Relaxed structures from a DFT study of the MnP-type NiSi(010) / 7 atomic planes of Ti-terminated rock-salt TiN(111) / MnP-type NiSi(010) junction

They can include metastable forms and reference structures, such as a clean host or a free molecule. Learned potentials proposed many of the starting structures, and made any amorphous part.

The stack (N45Ni114Si114Ti60), relaxed in r2SCAN under constraints:
333
Lattice="10.4115 0 0 -0.1383 11.0209 0 0 0 46" pbc="T T F"
Si 0.952 1.26 6.5
Si 6.158 1.26 6.5
Ni 2.649 2.749 6.5
Ni 7.854 2.749 6.5
Ni 0.032 3.438 6.5
Ni 5.238 3.438 6.5
Si 3.514 4.929 6.5
Si 8.72 4.929 6.5
Si 0.883 6.771 6.5
Si 6.088 6.771 6.5
Ni 2.58 8.26 6.5
Ni 7.785 8.26 6.5
Ni -0.037 8.949 6.5
Ni 5.169 8.949 6.5
Si 3.445 10.439 6.5
Si 8.651 10.439 6.5
Ni 2.594 0.679 8.161
Ni 7.8 0.679 8.161
Si 4.291 2.168 8.161
Si 9.497 2.168 8.161
Si 1.659 4.01 8.161
Si 6.865 4.01 8.161
Ni -0.065 5.501 8.161
Ni 5.141 5.501 8.161
Ni 2.525 6.19 8.161
Ni 7.731 6.19 8.161
Si 4.222 7.679 8.161
Si 9.427 7.679 8.161
Si 1.59 9.521 8.161
Si 6.796 9.521 8.161
Ni -0.134 11.011 8.161
Ni 5.072 11.011 8.161
Si 0.952 1.26 9.822
Si 6.158 1.26 9.822
Ni 2.649 2.749 9.822
Ni 7.854 2.749 9.822
Ni 0.032 3.438 9.822
Ni 5.238 3.438 9.822
Si 3.514 4.929 9.822
Si 8.72 4.929 9.822
Si 0.883 6.771 9.822
Si 6.088 6.771 9.822
Ni 2.58 8.26 9.822
Ni 7.785 8.26 9.822
Ni -0.037 8.949 9.822
Ni 5.169 8.949 9.822
Si 3.445 10.439 9.822
Si 8.651 10.439 9.822
Si 4.191 7.647 11.449
Ni 5.196 0 11.459
Ni 10.403 0.003 11.488
Ni 2.572 0.688 11.467
Ni 7.808 0.695 11.475
Si 4.295 2.153 11.463
Si 9.492 2.195 11.516
Si 1.626 4.001 11.48
Si 6.906 4.006 11.501
Ni 5.152 5.502 11.487
Ni 10.334 5.488 11.5
Ni 2.491 6.172 11.476
Ni 7.754 6.177 11.497
Si 9.474 7.658 11.462
Si 1.583 9.544 11.452
Si 6.803 9.547 11.459
Ni 5.095 8.98 13.036
Si 6.196 1.274 13.107
Ni 2.641 2.725 13.085
Ni 5.254 3.456 13.083
Si 3.508 4.933 13.139
Si 6.105 6.841 13.116
Ni 2.543 8.281 13.097
Ni 7.872 8.255 13.053
Ni 0.004 8.96 13.113
Si 0.952 1.219 13.19
Ni 7.873 2.764 13.237
Ni 0.009 3.398 13.238
Si 8.76 4.954 13.239
Si 0.872 6.752 13.195
Si 8.632 10.448 13.157
Si 3.38 10.476 13.158
Si 6.697 9.355 14.587
Ni 5.207 0.012 14.688
Si 4.318 2.148 14.684
Si 1.7 4.03 14.686
Ni 5.093 5.572 14.685
Ni 7.708 6.315 14.725
Si 4.197 7.779 14.729
Si 6.785 4.044 14.812
Ni 2.538 6.254 14.777
Si 9.484 7.765 14.776
Ni 10.226 10.945 14.79
Ni 7.732 0.569 14.904
Ni 2.592 0.669 14.92
Si 1.638 9.51 14.883
Si 9.463 2.092 14.962
Ni -0.002 5.518 14.97
Ni 7.702 2.72 16.441
Si 5.943 1.303 16.518
Ni 0.387 3.221 16.471
Ni 4.926 3.444 16.478
Ni 2.803 8.323 16.462
Ni 0.031 9.076 16.515
Si 3.836 10.401 16.536
Si 2.772 2.493 16.592
Si 6.832 7.581 16.638
Ni 6.355 9.964 16.647
Si 0.737 0.881 16.662
Si 9.024 4.591 16.734
Ni 2.327 4.778 16.733
Ni 6.704 5.263 16.744
Si 1.091 6.822 16.67
Si 8.615 10.495 16.669
Si 4.295 5.958 16.764
Ni 9.135 6.875 16.808
Ti 7.204 0.577 18.706
Ti 4.34 1.322 18.689
Ti 9.213 2.788 18.727
Ti 6.433 3.495 18.72
Ti 0.749 5.001 18.714
Ti 2.869 7.061 18.731
Ti 7.765 8.722 18.726
Ti 4.933 9.365 18.729
Ti 2.178 10.118 18.677
Ti 1.547 2.048 18.792
Ti 3.631 4.196 18.783
Ti 0.112 7.927 18.799
Ti 9.869 10.842 18.804
Ti 8.394 5.751 18.896
Ti 5.682 6.439 18.856
N 1.178 0.34 19.944
N 8.791 1.076 19.89
N 5.976 1.791 19.869
N 3.187 2.531 19.929
N 0.388 3.287 19.92
N 8.024 3.983 19.922
N 5.241 4.714 19.918
N 2.43 5.432 19.918
N 4.487 7.678 19.893
N 1.746 8.409 19.877
N 9.367 9.154 19.932
N 6.556 9.896 19.887
N 3.789 10.608 19.886
N 10.065 6.217 19.951
N 7.282 7.006 19.963
Ti 5.551 0.11 21.079
Ti 2.777 0.833 21.103
Ti 10.378 1.569 21.136
Ti 7.593 2.3 21.103
Ti 4.813 3.038 21.129
Ti 2.014 3.772 21.125
Ti 9.635 4.495 21.149
Ti 4.076 5.973 21.141
Ti 1.294 6.71 21.127
Ti 8.901 7.469 21.141
Ti 6.127 8.196 21.14
Ti 3.347 8.91 21.102
Ti 0.581 9.666 21.124
Ti 8.189 10.398 21.105
Ti 6.838 5.235 21.154
N 7.143 0.6 22.373
N 4.367 1.328 22.383
N 1.59 2.056 22.393
N 9.202 2.788 22.384
N 6.414 3.522 22.386
N 3.64 4.247 22.391
N 0.853 4.983 22.379
N 8.468 5.736 22.394
N 5.686 6.471 22.393
N 2.909 7.205 22.372
N 0.127 7.94 22.371
N 7.742 8.693 22.386
N 4.955 9.429 22.374
N 2.181 10.154 22.379
N 9.804 10.888 22.381
Ti 8.767 1.086 23.629
Ti 8.014 4.01 23.641
Ti 2.468 5.48 23.625
Ti 10.105 6.207 23.625
Ti 7.301 6.966 23.638
Ti 4.52 7.703 23.624
Ti 1.758 8.441 23.611
Ti 9.372 9.181 23.616
Ti 6.581 9.904 23.64
Ti 3.782 10.638 23.637
Ti 1.141 0.354 23.662
Ti 5.957 1.823 23.662
Ti 3.183 2.545 23.686
Ti 0.406 3.279 23.66
Ti 5.248 4.766 23.663
N 5.546 0.124 24.836
N 7.556 2.315 24.821
N 9.639 4.521 24.833
N 1.313 6.67 24.803
N 8.941 7.459 24.815
N 6.164 8.244 24.847
N 3.354 8.963 24.847
N 0.572 9.693 24.843
N 8.208 10.389 24.845
N 2.758 0.864 24.896
N 10.354 1.579 24.875
N 4.806 3.069 24.879
N 2.039 3.78 24.879
N 6.849 5.267 24.889
N 4.108 5.998 24.871
Ti 2.913 7.236 25.908
Ti 0.199 7.925 25.868
Ti 7.187 0.607 25.972
Ti 9.138 2.833 25.961
Ti 3.662 4.312 26.036
Ti 0.828 4.954 26.04
Ti 8.483 5.748 25.966
Ti 5.726 6.615 26.035
Ti 4.964 9.48 25.982
Ti 2.162 10.181 26.046
Ti 9.793 10.889 26.04
Ti 4.394 1.334 26.076
Ti 1.53 2.077 26.059
Ti 6.417 3.559 26.088
Ti 7.844 8.675 26.05
Ni 9.878 6.799 27.959
Si 4.297 7.713 27.999
Ni 1.89 8.407 28.023
Ni 6.264 8.892 28.033
Si 9.982 9.084 28.03
Si 8.002 1.767 28.102
Si -0.017 3.176 28.097
Ni 2.245 3.705 28.118
Si 1.77 6.089 28.127
Si 7.509 6.854 28.096
Si 5.963 0.157 28.173
Si 2.794 1.346 28.247
Si 4.763 3.272 28.228
Ni 8.571 4.598 28.25
Ni 5.8 5.347 28.303
Ni 3.671 10.225 28.289
Ni 8.206 10.449 28.294
Ni 0.901 10.948 28.327
Si 9.687 0.555 29.801
Ni 6.147 1.979 29.845
Ni 8.605 8.152 29.798
Ni 1.006 2.079 29.86
Si 6.963 4.16 29.881
Ni 8.787 2.725 29.974
Si 4.407 5.89 30.037
Si 9.53 5.905 29.99
Ni 0.897 7.351 30.044
Ni 6.065 7.415 29.99
Si 1.817 9.624 29.955
Si 4.421 0.501 30.082
Ni 3.533 2.636 30.077
Ni 3.509 8.096 30.081
Si 6.9 9.638 30.08
Si 1.904 4.314 30.179
Si 10.253 8.715 31.527
Ni 8.592 10.27 31.528
Ni 0.728 10.905 31.529
Si 7.787 1.429 31.575
Si -0.031 3.22 31.608
Si 5.222 3.192 31.608
Si 7.73 6.917 31.572
Si 5.094 8.736 31.628
Si 2.543 1.374 31.658
Ni 3.507 4.688 31.73
Ni 8.598 4.709 31.653
Ni 0.73 5.413 31.714
Ni 6.06 5.388 31.669
Si 2.498 6.826 31.651
Ni 3.348 10.213 31.683
Ni 5.961 10.943 31.682
Si 9.659 0.453 33.25
Si 4.445 0.494 33.303
Ni 0.932 1.952 33.29
Ni 6.169 1.96 33.298
Ni 3.544 2.648 33.307
Ni 8.749 2.644 33.278
Si 1.799 4.121 33.307
Si 7.019 4.125 33.314
Si 4.411 6.021 33.317
Si 9.539 6.01 33.304
Ni 0.848 7.491 33.268
Ni 6.111 7.496 33.29
Ni 3.45 8.166 33.279
Ni 8.679 8.18 33.267
Si 1.696 9.662 33.265
Si 6.976 9.667 33.286
Si 2.583 1.387 34.944
Si 7.789 1.387 34.944
Si 5.157 3.229 34.944
Si 10.363 3.229 34.944
Ni 3.433 4.719 34.944
Ni 8.639 4.719 34.944
Ni 0.817 5.408 34.944
Ni 6.023 5.408 34.944
Si 2.514 6.897 34.944
Si 7.719 6.897 34.944
Si 5.088 8.739 34.944
Si 10.293 8.739 34.944
Ni 3.364 10.23 34.944
Ni 8.57 10.23 34.944
Ni 0.748 10.918 34.944
Ni 5.953 10.918 34.944
Si 4.449 0.479 36.605
Si 9.655 0.479 36.605
Ni 0.941 1.968 36.605
Ni 6.146 1.968 36.605
Ni 3.53 2.657 36.605
Ni 8.736 2.657 36.605
Si 1.806 4.147 36.605
Si 7.012 4.147 36.605
Si 4.38 5.989 36.605
Si 9.586 5.989 36.605
Ni 0.871 7.478 36.605
Ni 6.077 7.478 36.605
Ni 3.461 8.167 36.605
Ni 8.667 8.167 36.605
Si 1.737 9.658 36.605
Si 6.943 9.658 36.605
Si 2.583 1.387 38.266
Si 7.789 1.387 38.266
Si 5.157 3.229 38.266
Si 10.363 3.229 38.266
Ni 3.433 4.719 38.266
Ni 8.639 4.719 38.266
Ni 0.817 5.408 38.266
Ni 6.023 5.408 38.266
Si 2.514 6.897 38.266
Si 7.719 6.897 38.266
Si 5.088 8.739 38.266
Si 10.293 8.739 38.266
Ni 3.364 10.23 38.266
Ni 8.57 10.23 38.266
Ni 0.748 10.918 38.266
Ni 5.953 10.918 38.266

The stack (N45Ni117Si117Ti60), relaxed in r2SCAN under constraints:
339
Lattice="10.4115 0 0 -0.1383 11.0209 0 0 0 46" pbc="T T F"
Si 0.991 1.09 6.5
Si 6.196 1.09 6.5
Ni 2.687 2.579 6.5
Ni 7.893 2.579 6.5
Ni 0.071 3.268 6.5
Ni 5.277 3.268 6.5
Si 3.553 4.758 6.5
Si 8.759 4.758 6.5
Si 0.921 6.6 6.5
Si 6.127 6.6 6.5
Ni 2.618 8.089 6.5
Ni 7.824 8.089 6.5
Ni 0.002 8.778 6.5
Ni 5.208 8.778 6.5
Si 3.484 10.269 6.5
Si 8.69 10.269 6.5
Ni 2.633 0.509 8.161
Ni 7.838 0.509 8.161
Si 4.33 1.998 8.161
Si 9.535 1.998 8.161
Si 1.698 3.84 8.161
Si 6.904 3.84 8.161
Ni -0.026 5.33 8.161
Ni 5.18 5.33 8.161
Ni 2.564 6.019 8.161
Ni 7.769 6.019 8.161
Si 4.26 7.508 8.161
Si 9.466 7.508 8.161
Si 1.629 9.35 8.161
Si 6.835 9.35 8.161
Ni -0.095 10.841 8.161
Ni 5.111 10.841 8.161
Si 0.991 1.09 9.822
Si 6.196 1.09 9.822
Ni 2.687 2.579 9.822
Ni 7.893 2.579 9.822
Ni 0.071 3.268 9.822
Ni 5.277 3.268 9.822
Si 3.553 4.758 9.822
Si 8.759 4.758 9.822
Si 0.921 6.6 9.822
Si 6.127 6.6 9.822
Ni 2.618 8.089 9.822
Ni 7.824 8.089 9.822
Ni 0.002 8.778 9.822
Ni 5.208 8.778 9.822
Si 3.484 10.269 9.822
Si 8.69 10.269 9.822
Si 4.328 1.938 11.424
Si 1.618 9.381 11.45
Ni 2.614 0.493 11.474
Ni 7.841 0.504 11.491
Si 9.528 1.998 11.485
Si 6.944 3.846 11.491
Si 1.68 3.853 11.455
Ni -0.058 5.339 11.473
Ni 5.191 5.342 11.457
Ni 2.557 6.019 11.495
Ni 7.752 6.023 11.493
Si 4.282 7.519 11.493
Si 9.438 7.513 11.48
Si 6.843 9.343 11.501
Ni -0.11 10.847 11.479
Ni 5.12 10.832 11.486
Ni 2.691 2.53 13.045
Ni 5.265 3.248 13.008
Ni 0.076 3.281 13.123
Si 3.574 4.7 13.089
Si 0.87 6.597 13.143
Ni 2.592 8.12 13.05
Ni 0 8.796 13.124
Si 0.977 1.061 13.183
Si 6.252 1.054 13.187
Ni 7.929 2.575 13.192
Si 8.758 4.804 13.208
Si 6.1 6.619 13.181
Ni 7.791 8.101 13.205
Ni 5.232 8.818 13.174
Si 3.535 10.318 13.192
Si 8.705 10.264 13.162
Ni 2.482 5.943 14.545
Si 6.715 3.922 14.597
Si 4.355 2.067 14.715
Si 1.747 3.744 14.734
Si 9.447 7.528 14.714
Si 4.094 7.566 14.713
Si 1.652 9.413 14.695
Ni 7.913 0.409 14.817
Ni 2.673 0.548 14.82
Si 9.63 2.06 14.819
Ni 5.05 5.454 14.822
Ni 10.343 5.332 14.929
Ni 7.709 5.992 14.929
Ni -0.063 10.865 14.913
Ni 5.179 10.929 14.913
Si 6.788 9.286 15.028
Ni 7.736 2.588 15.986
Ni 2.863 2.567 16.407
Ni 0.19 8.725 16.431
Ni 7.907 7.93 16.537
Ni 4.821 8.829 16.518
Ni 0.353 3.335 16.573
Si 1.53 5.404 16.646
Si 5.951 6.8 16.638
Si 1.31 0.98 16.714
Si 4.152 4.379 16.692
Si 8.741 4.485 16.681
Ni 3.439 6.61 16.731
Si 8.831 9.983 16.71
Si 4.099 0.079 16.822
Ni 5.308 2.138 16.847
Ni 6.437 4.546 16.78
Si 2.464 8.722 16.78
Si 7.078 0.644 16.899
Ni 9.457 1.153 16.91
Si 9.846 6.678 16.896
Ti 7.913 2.944 18.718
Ti 3.08 1.409 18.838
Ti 2.416 4.371 18.815
Ti 10.062 5.119 18.848
Ti 7.303 5.919 18.798
Ti 1.587 7.316 18.757
Ti 6.486 8.789 18.787
Ti 0.819 10.3 18.755
Ti 0.312 2.186 18.876
Ti 5.173 3.647 18.945
Ti 4.479 6.588 18.888
Ti 9.253 8.149 18.877
Ti 3.67 9.517 18.893
Ti 8.577 0.021 18.995
Ti 5.806 0.683 18.995
N 10.267 0.493 20.026
N 1.922 2.677 19.989
N 9.537 3.406 19.984
N 6.795 4.181 20.003
N 4.008 4.906 20.032
N 1.238 5.631 20.01
N 8.863 6.377 20.016
N 6.084 7.107 20.007
N 3.245 7.808 19.991
N 0.468 8.567 19.982
N 8.061 9.306 20.038
N 5.297 10 20.027
N 2.482 10.752 19.984
N 7.455 1.256 20.066
N 4.678 1.963 20.054
Ti 4.26 0.247 21.247
Ti 1.48 0.98 21.211
Ti 9.094 1.737 21.226
Ti 6.333 2.465 21.243
Ti 3.531 3.198 21.214
Ti 0.771 3.934 21.196
Ti 8.402 4.661 21.208
Ti 5.631 5.406 21.235
Ti 2.828 6.14 21.205
Ti 0.037 6.863 21.219
Ti 7.66 7.611 21.219
Ti 4.88 8.343 21.222
Ti 2.069 9.055 21.206
Ti 9.712 9.809 21.238
Ti 6.899 10.518 21.274
N 8.672 0.001 22.498
N 5.884 0.74 22.488
N 3.093 1.478 22.465
N 0.308 2.217 22.468
N 7.948 2.97 22.484
N 5.167 3.711 22.482
N 2.373 4.439 22.47
N 10.001 5.163 22.48
N 7.229 5.899 22.49
N 4.438 6.628 22.491
N 1.653 7.362 22.481
N 9.275 8.084 22.496
N 6.486 8.809 22.502
N 3.69 9.538 22.48
N 0.903 10.288 22.472
Ti 10.275 0.489 23.739
Ti 7.518 1.244 23.735
Ti 4.727 2.002 23.696
Ti 1.932 2.721 23.683
Ti 9.568 3.461 23.731
Ti 3.995 4.921 23.742
Ti 1.184 5.642 23.738
Ti 0.48 8.58 23.748
Ti 5.295 10.045 23.739
Ti 2.51 10.764 23.711
Ti 6.786 4.177 23.76
Ti 8.824 6.381 23.77
Ti 6.045 7.112 23.774
Ti 3.272 7.842 23.765
Ti 8.095 9.313 23.771
N 4.285 0.251 24.895
N 1.476 1.002 24.895
N 6.361 2.493 24.931
N 3.57 3.232 24.882
N 0.764 3.967 24.946
N 9.71 9.811 24.95
N 6.943 10.566 24.933
N 9.113 1.729 24.965
N 8.4 4.677 24.984
N 5.607 5.418 24.955
N 2.829 6.148 24.983
N 0.042 6.866 24.983
N 7.648 7.626 25
N 4.86 8.359 25.003
N 2.093 9.094 24.96
Ti 3.133 1.512 25.939
Ti 5.915 0.793 26.008
Ti 0.336 2.256 26.027
Ti 2.402 4.391 26.035
Ti 7.97 2.982 26.122
Ti 5.18 3.696 26.1
Ti 1.676 7.402 26.091
Ti 9.283 8.084 26.132
Ti 6.469 8.902 26.125
Ti 0.908 10.342 26.115
Ti 8.707 0.013 26.22
Ti 10.002 5.185 26.192
Ti 7.214 5.91 26.162
Ti 4.483 6.638 26.223
Ti 3.663 9.623 26.167
Si 2.592 0.291 28.012
Ni 4.772 0.159 28.086
Si 4.126 2.448 28.144
Ni 1.861 2.565 28.066
Si 6.271 7.308 28.14
Si 0.237 0.857 28.227
Ni 6.312 2.102 28.216
Si 6.798 10.756 28.218
Ni 3.533 4.807 28.33
Si 1.211 4.936 28.253
Si 5.724 5.007 28.34
Si 8.802 6.41 28.291
Ni 0.552 7.126 28.331
Si 3.014 7.191 28.335
Si 10.108 9.318 28.252
Si 8.454 1.712 28.431
Ni 7.894 8.825 28.404
Ni 10.011 3.335 28.498
Ni 7.705 4.151 28.533
Ni 4.656 8.799 28.521
Ni 1.967 9.222 28.518
Ni 3.145 2.914 30.083
Ni 7.266 6.159 30.102
Ni 4.763 6.797 30.051
Si 3.719 10.19 30.133
Ni 2.02 0.624 30.222
Ni 2.045 6.101 30.214
Ni 7.392 0.674 30.302
Ni 4.902 1.311 30.287
Ni 9.848 1.263 30.331
Si 0.96 2.925 30.288
Si 6.571 2.876 30.348
Si 9.092 4.566 30.304
Si 6.45 8.397 30.287
Si 8.887 10.06 30.258
Si 1.056 8.229 30.366
Ni 9.762 6.743 30.483
Si 3.862 4.857 30.623
Ni 4.734 8.895 31.843
Si 0.51 0.015 31.915
Si 5.745 0.049 31.918
Si 3.209 1.74 31.948
Si 5.767 5.648 31.907
Si 3.054 7.381 31.856
Si 8.179 7.374 31.939
Ni 2.14 9.582 31.876
Si 8.277 1.881 31.999
Ni 4.876 3.37 31.99
Ni 2.147 4.071 32.017
Ni 7.437 4.092 32.013
Si 0.453 5.502 31.954
Ni 9.912 8.879 31.983
Ni 7.312 9.576 31.997
Ni 9.986 3.331 32.083
Ni 2.16 0.583 33.595
Ni 7.347 0.593 33.641
Ni 4.752 1.277 33.624
Ni 9.947 1.27 33.627
Si 1.259 2.742 33.631
Si 6.451 2.772 33.636
Si 3.82 4.642 33.611
Ni 2.093 6.139 33.605
Ni 7.272 6.135 33.639
Ni 4.659 6.816 33.596
Ni 9.887 6.809 33.59
Si 1.189 8.314 33.584
Si 6.337 8.307 33.622
Si 3.758 10.098 33.575
Si 8.953 10.142 33.625
Si 9.011 4.662 33.669
Si 0.532 0.032 35.274
Si 5.738 0.032 35.274
Si 3.106 1.873 35.274
Si 8.312 1.873 35.274
Ni 4.803 3.363 35.274
Ni 10.009 3.363 35.274
Ni 2.186 4.052 35.274
Ni 7.392 4.052 35.274
Si 0.463 5.542 35.274
Si 5.668 5.542 35.274
Si 3.037 7.384 35.274
Si 8.242 7.384 35.274
Ni 4.734 8.873 35.274
Ni 9.939 8.873 35.274
Ni 2.117 9.562 35.274
Ni 7.323 9.562 35.274
Ni 2.159 0.604 36.936
Ni 7.364 0.604 36.936
Ni 4.748 1.292 36.936
Ni 9.954 1.292 36.936
Si 1.239 2.782 36.936
Si 6.445 2.782 36.936
Si 3.813 4.624 36.936
Si 9.019 4.624 36.936
Ni 2.09 6.114 36.936
Ni 7.295 6.114 36.936
Ni 4.679 6.803 36.936
Ni 9.885 6.803 36.936
Si 1.17 8.292 36.936
Si 6.376 8.292 36.936
Si 3.744 10.134 36.936
Si 8.95 10.134 36.936
Si 0.532 0.032 38.597
Si 5.738 0.032 38.597
Si 3.106 1.873 38.597
Si 8.312 1.873 38.597
Ni 4.803 3.363 38.597
Ni 10.009 3.363 38.597
Ni 2.186 4.052 38.597
Ni 7.392 4.052 38.597
Si 0.463 5.542 38.597
Si 5.668 5.542 38.597
Si 3.037 7.384 38.597
Si 8.242 7.384 38.597
Ni 4.734 8.873 38.597
Ni 9.939 8.873 38.597
Ni 2.117 9.562 38.597
Ni 7.323 9.562 38.597

One of the parted halves (N45Ni58Si58Ti60), relaxed in r2SCAN with the first 48 atoms held:
221
Lattice="10.4115 0 0 -0.1383 11.0209 0 0 0 46" pbc="T T F"
Si 0.952 1.26 6.5
Si 6.158 1.26 6.5
Ni 2.649 2.749 6.5
Ni 7.854 2.749 6.5
Ni 0.032 3.438 6.5
Ni 5.238 3.438 6.5
Si 3.514 4.929 6.5
Si 8.72 4.929 6.5
Si 0.883 6.771 6.5
Si 6.088 6.771 6.5
Ni 2.58 8.26 6.5
Ni 7.785 8.26 6.5
Ni -0.037 8.949 6.5
Ni 5.169 8.949 6.5
Si 3.445 10.439 6.5
Si 8.651 10.439 6.5
Ni 2.594 0.679 8.161
Ni 7.8 0.679 8.161
Si 4.291 2.168 8.161
Si 9.497 2.168 8.161
Si 1.659 4.01 8.161
Si 6.865 4.01 8.161
Ni -0.065 5.501 8.161
Ni 5.141 5.501 8.161
Ni 2.525 6.19 8.161
Ni 7.731 6.19 8.161
Si 4.222 7.679 8.161
Si 9.427 7.679 8.161
Si 1.59 9.521 8.161
Si 6.796 9.521 8.161
Ni -0.134 11.011 8.161
Ni 5.072 11.011 8.161
Si 0.952 1.26 9.822
Si 6.158 1.26 9.822
Ni 2.649 2.749 9.822
Ni 7.854 2.749 9.822
Ni 0.032 3.438 9.822
Ni 5.238 3.438 9.822
Si 3.514 4.929 9.822
Si 8.72 4.929 9.822
Si 0.883 6.771 9.822
Si 6.088 6.771 9.822
Ni 2.58 8.26 9.822
Ni 7.785 8.26 9.822
Ni -0.037 8.949 9.822
Ni 5.169 8.949 9.822
Si 3.445 10.439 9.822
Si 8.651 10.439 9.822
Ni 10.396 0.007 11.492
Ni 2.58 0.679 11.478
Ni 7.796 0.681 11.487
Si 4.309 2.145 11.468
Si 9.478 2.173 11.479
Si 1.65 4.022 11.462
Si 6.891 4.025 11.482
Ni 5.147 5.503 11.5
Ni 10.331 5.502 11.484
Ni 2.508 6.174 11.488
Ni 7.729 6.193 11.49
Si 4.22 7.648 11.455
Si 9.444 7.658 11.458
Si 1.579 9.544 11.452
Si 6.809 9.531 11.472
Ni 5.068 11.008 11.466
Ni 2.656 2.738 13.075
Ni 5.266 3.426 13.104
Ni 0.017 3.462 13.115
Ni 7.842 8.248 13.107
Ni 2.563 8.251 13.067
Ni -0.042 8.968 13.101
Ni 5.136 8.954 13.076
Si 0.941 1.245 13.188
Si 6.209 1.226 13.16
Ni 7.842 2.774 13.183
Si 3.528 4.924 13.164
Si 8.732 4.976 13.216
Si 0.86 6.743 13.189
Si 6.116 6.79 13.19
Si 3.438 10.443 13.152
Si 8.647 10.484 13.208
Si 6.741 9.451 14.609
Si 4.329 2.137 14.71
Si 9.467 2.216 14.728
Si 1.668 3.993 14.696
Ni 5.091 5.513 14.743
Si 1.552 9.505 14.68
Ni 2.588 0.688 14.785
Si 6.806 3.994 14.845
Ni 2.495 6.228 14.768
Ni 7.744 6.244 14.825
Si 4.156 7.744 14.761
Si 9.478 7.723 14.774
Ni 5.063 11.019 14.781
Ni 10.366 0.019 14.922
Ni 7.792 0.572 15.038
Ni -0.014 5.503 14.968
Ni 7.79 2.675 16.543
Ni 0.311 3.29 16.48
Ni 2.496 8.564 16.492
Ni 0.082 9.032 16.487
Si 5.939 1.3 16.6
Si 2.681 2.451 16.565
Ni 4.841 3.359 16.556
Si 1.569 0.014 16.713
Si 1.119 6.782 16.724
Si 6.934 7.398 16.741
Ni 6.372 9.86 16.734
Si 8.573 10.089 16.733
Si 9.015 4.665 16.791
Ni 2.296 4.766 16.774
Ni 6.715 5.064 16.834
Si 4.011 10.329 16.757
Si 9.651 1.325 16.891
Si 4.361 5.71 16.879
Ni 9.217 6.919 16.873
Ni 4.767 7.982 16.92
Ti 7.24 0.584 18.779
Ti 4.36 1.301 18.786
Ti 1.517 1.99 18.79
Ti 6.415 3.503 18.825
Ti 0.756 5.01 18.801
Ti 2.912 7.087 18.81
Ti 9.203 2.841 18.896
Ti 3.618 4.183 18.879
Ti 0.133 7.921 18.877
Ti 7.765 8.698 18.867
Ti 2.229 10.072 18.872
Ti 9.871 10.832 18.863
Ti 8.379 5.78 18.965
Ti 5.68 6.449 18.963
Ti 4.973 9.382 18.978
N 1.176 0.316 20.043
N 8.797 1.07 20.022
N 5.986 1.779 19.973
N 3.17 2.511 19.997
N 0.405 3.28 20.005
N 8.006 4.014 20.038
N 5.232 4.709 20.03
N 2.434 5.435 20.002
N 10.069 6.223 20.042
N 1.751 8.376 20.008
N 9.373 9.139 20.044
N 6.59 9.902 20.04
N 7.284 6.99 20.099
N 4.501 7.674 20.066
N 3.805 10.617 20.063
Ti 5.567 0.118 21.214
Ti 2.774 0.838 21.202
Ti 10.388 1.562 21.231
Ti 7.593 2.303 21.213
Ti 4.806 3.025 21.219
Ti 2.008 3.76 21.203
Ti 4.072 5.969 21.242
Ti 1.299 6.704 21.227
Ti 0.576 9.646 21.238
Ti 8.203 10.4 21.221
Ti 9.643 4.506 21.25
Ti 6.849 5.234 21.262
Ti 8.914 7.449 21.262
Ti 6.138 8.175 21.284
Ti 3.347 8.888 21.265
N 7.165 0.594 22.48
N 4.377 1.322 22.475
N 1.59 2.056 22.474
N 9.211 2.789 22.478
N 6.421 3.516 22.481
N 3.634 4.246 22.477
N 0.855 4.992 22.479
N 8.478 5.734 22.503
N 5.684 6.463 22.507
N 2.903 7.194 22.494
N 0.131 7.934 22.492
N 7.755 8.684 22.501
N 4.963 9.412 22.504
N 2.182 10.138 22.49
N 9.815 10.877 22.485
Ti 1.152 0.345 23.748
Ti 8.777 1.082 23.747
Ti 5.987 1.814 23.748
Ti 3.2 2.548 23.744
Ti 0.417 3.284 23.748
Ti 2.468 5.483 23.745
Ti 8.042 4.015 23.758
Ti 5.251 4.746 23.76
Ti 10.098 6.221 23.763
Ti 7.309 6.956 23.771
Ti 4.519 7.688 23.769
Ti 1.739 8.422 23.764
Ti 9.369 9.166 23.758
Ti 6.58 9.898 23.761
Ti 3.795 10.63 23.753
N 5.551 0.113 24.969
N 2.766 0.847 24.967
N -0.02 1.58 24.964
N 7.605 2.312 24.966
N 4.818 3.045 24.965
N 2.033 3.781 24.964
N 9.659 4.517 24.968
N 6.871 5.25 24.974
N 4.085 5.982 24.975
N 1.304 6.72 24.972
N 8.93 7.459 24.974
N 6.141 8.194 24.98
N 3.356 8.93 24.977
N 0.574 9.664 24.971
N 8.2 10.4 24.969
Ti 7.17 0.609 26.087
Ti 4.381 1.341 26.083
Ti 1.593 2.075 26.083
Ti 9.221 2.811 26.088
Ti 6.434 3.542 26.09
Ti 3.647 4.275 26.086
Ti 0.863 5.011 26.088
Ti 8.49 5.747 26.094
Ti 5.703 6.479 26.095
Ti 2.915 7.215 26.095
Ti 0.132 7.954 26.095
Ti 7.763 8.691 26.096
Ti 4.974 9.424 26.093
Ti 2.186 10.16 26.09
Ti 9.815 10.895 26.092
